Relaxed structures: P-43n Ag3PO4(110) on Fd-3m ZnGa2O4(110)

1 cell of Ag3PO4(110) on 1 of ZnGa2O4(110), with [001] along [1-10]; the film is strained by −1.6% and −1.6% in the plane and +2.8% along its normal. The learned potential PET-MAD placed the film on the substrate, for up to three pairs of terminations. DFT then relaxed up to 6 Å on each side of the interface, with the rest of the substrate held and the rest of the film rigid, and the same atoms of each slab alone.

The strained slab of P-43n Ag3PO4(110) alone (36 Ag, 48 O and 12 P atoms), relaxed in r2SCAN+rVV10:
96
Lattice="5.8848 0 0 0 8.3223 0 0 0 38.4" pbc="T T F"
Ag 2.532 2.355 6.82
O 4.396 0.906 7.053
O 1.958 4.638 7.123
Ag 5.861 5.576 7.443
Ag 2.605 8.073 7.674
O 0.48 7.892 7.922
P 5.488 0.831 8.136
O 0.503 2.086 8.127
O 3.816 6.096 8.099
P 2.847 4.921 8.351
O 3.674 3.669 8.715
O 4.804 0.708 9.55
Ag 0.025 3.743 9.601
O 1.921 5.261 9.571
Ag 2.625 1.962 9.662
Ag 4.66 6.987 10.403
Ag 1.689 7.21 10.418
O 1.831 0.831 11.418
O 4.824 4.962 11.394
Ag 5.583 1.742 11.552
Ag 2.687 4.095 11.595
P 2.753 0.822 12.678
O 3.638 2.091 12.702
O 0.704 3.714 12.702
P 5.699 4.981 12.685
O 0.698 6.251 12.662
O 3.644 7.879 12.658
Ag 2.722 6.001 13.795
Ag 5.659 8.12 13.806
O 1.863 0.81 13.944
O 4.81 4.988 13.952
Ag 1.287 2.902 14.856
Ag 4.23 2.895 14.854
O 4.808 0.808 15.765
O 1.866 4.994 15.756
Ag 5.66 6.004 15.911
Ag 2.717 8.119 15.899
P 5.699 0.82 17.031
O 0.698 2.09 17.008
O 3.644 3.717 17.004
P 2.753 4.983 17.024
O 3.638 6.253 17.048
O 0.704 7.876 17.048
Ag 2.722 1.84 18.141
Ag 5.659 3.959 18.152
O 4.81 0.827 18.298
O 1.863 4.971 18.29
Ag 1.287 7.063 19.202
Ag 4.23 7.056 19.2
O 1.866 0.832 20.102
O 4.808 4.969 20.111
Ag 2.717 3.958 20.244
Ag 5.66 1.843 20.257
O 3.644 7.879 21.35
P 2.753 0.822 21.37
O 3.638 2.091 21.394
O 0.704 3.714 21.394
P 5.699 4.981 21.377
O 0.698 6.251 21.355
Ag 2.722 6.001 22.487
Ag 5.659 8.12 22.498
O 1.863 0.81 22.636
O 4.81 4.988 22.644
Ag 1.287 2.902 23.549
Ag 4.23 2.895 23.546
O 1.866 4.994 24.448
O 4.808 0.808 24.457
Ag 5.66 6.004 24.603
Ag 2.717 8.119 24.591
P 5.699 0.82 25.723
O 0.698 2.09 25.701
O 3.644 3.717 25.696
P 2.753 4.983 25.716
O 3.638 6.253 25.74
O 0.704 7.876 25.74
Ag 2.644 1.717 26.84
Ag 5.628 4.126 26.784
O 4.78 0.831 26.985
O 1.883 4.963 27.008
Ag 1.724 6.983 28
Ag 4.627 7.216 28
Ag 5.578 2.004 28.71
Ag 2.984 3.724 28.781
O 4.877 5.248 28.824
O 1.838 0.707 28.853
O 0.754 3.68 29.711
P 5.787 4.919 30.06
P 2.519 0.822 30.27
O 3.42 2.076 30.286
O 0.857 6.104 30.325
O 3.397 7.881 30.469
Ag 5.52 8.075 30.754
Ag 2.9 5.548 30.933
O 1.421 0.906 31.348
O 4.873 4.632 31.269
Ag 5.438 2.36 31.552
